Relaxed point defects in GeCu2STe2 (Cc)

Each is one defect in a periodic cell, named by the atoms that it adds and removes. Nearby atoms may have rearranged, and its site needn't be the most stable one. Unless it was free, the lattice is the bulk crystal's, which may come from another functional.

One S vacancy (Cu16Ge8S7Te16), relaxed in r2SCAN+rVV10:
47
Lattice="5.7658 6.0847 -6.6508 5.7658 -6.0847 -6.6508 -25.4072 0 13.3389" pbc="T T T"
Cu 6.768 0.817 -10.194
S 5.784 -0.953 -9.163
Cu 5.541 -0.872 -6.892
Cu 5.608 2.864 -6.588
Ge 2.479 1.062 -6.454
Te 4.651 -3.054 -5.899
S 4.652 0.963 -5.875
Te 4.657 5.128 -5.895
Te 1.1 -1.113 -5.846
Te 1.13 3.165 -5.805
Cu -2.456 0.83 -3.528
Cu 0.969 3.24 -3.27
Cu -2.376 -2.771 -3.161
Ge 1.264 -0.992 -3.197
Ge -5.567 -1.074 -3.139
Te -3.488 -4.963 -2.455
Te 0.025 -3.138 -2.47
S -3.416 -0.929 -2.462
Te -7.003 1.061 -2.506
Te -3.509 2.928 -2.464
Te -0.099 1.09 -2.382
Cu -10.316 -1.285 -0.447
Cu -3.561 -0.807 -0.184
Cu -7.077 5.251 -0.154
Cu -7.018 -3.292 0.072
Cu -3.541 2.769 0.066
Ge -6.736 1.045 0.153
Te -8.131 -1.097 0.84
S -4.585 0.944 0.835
S -8.054 -5.132 0.853
Te -11.634 -2.938 0.878
Te -8.057 3.127 0.957
Cu -15.19 3.282 3.297
Cu -11.642 -2.846 3.399
Ge -14.884 -1.055 3.422
Ge -7.915 -1.07 3.511
Cu -11.715 0.79 3.929
Te -16.246 -3.159 4.108
S -12.756 -1.09 4.23
Te -16.226 1.1 4.158
Te -12.824 2.983 4.18
Cu -16.007 -2.801 6.527
Ge -15.98 1.07 6.825
Ge -18.949 -4.997 6.959
Te -17.451 -1.039 7.5
Cu -20.909 0.853 9.726
S -21.936 -0.922 10.698
